Relaxed crystal structures

MgAl4As4 (P-3m1), relaxed in r2SCAN:
{"group": "P-3m1", "cell": {"a": 3.941, "c": 14.815}, "sites": [["Mg", "1a", 0, 0, 0], ["As", "2d", "1/3", "2/3", 0.1163], ["Al", "2d", "2/3", "1/3", 0.1883], ["As", "2d", "2/3", "1/3", 0.3495], ["Al", "2c", 0, 0, 0.4124]]}

CoNi2Al3 (P-3m1), relaxed in r2SCAN:
{"group": "P-3m1", "cell": {"a": 4.052, "c": 4.953}, "sites": [["Ni", "2d", "1/3", "2/3", 0.1658], ["Co", "1b", 0, 0, 0.5], ["Al", "1a", 0, 0, 0], ["Al", "2d", "1/3", "2/3", 0.6652]]}

Ni3GaAl2 (P-3m1), relaxed in r2SCAN:
{"group": "P-3m1", "cell": {"a": 4.055, "c": 4.962}, "sites": [["Ni", "2d", "1/3", "2/3", 0.168], ["Ni", "1b", 0, 0, 0.5], ["Ga", "1a", 0, 0, 0], ["Al", "2d", "1/3", "2/3", 0.6652]]}

Ni2Cu3Al6 (P-3m1), relaxed in r2SCAN:
{"group": "P-3m1", "cell": {"a": 4.103, "c": 9.954}, "sites": [["Cu", "1a", 0, 0, 0], ["Al", "2d", "1/3", "2/3", 0.0813], ["Ni", "2d", "2/3", "1/3", 0.1749], ["Al", "2c", 0, 0, 0.2516], ["Cu", "2d", "1/3", "2/3", 0.3319], ["Al", "2d", "2/3", "1/3", 0.4223]]}
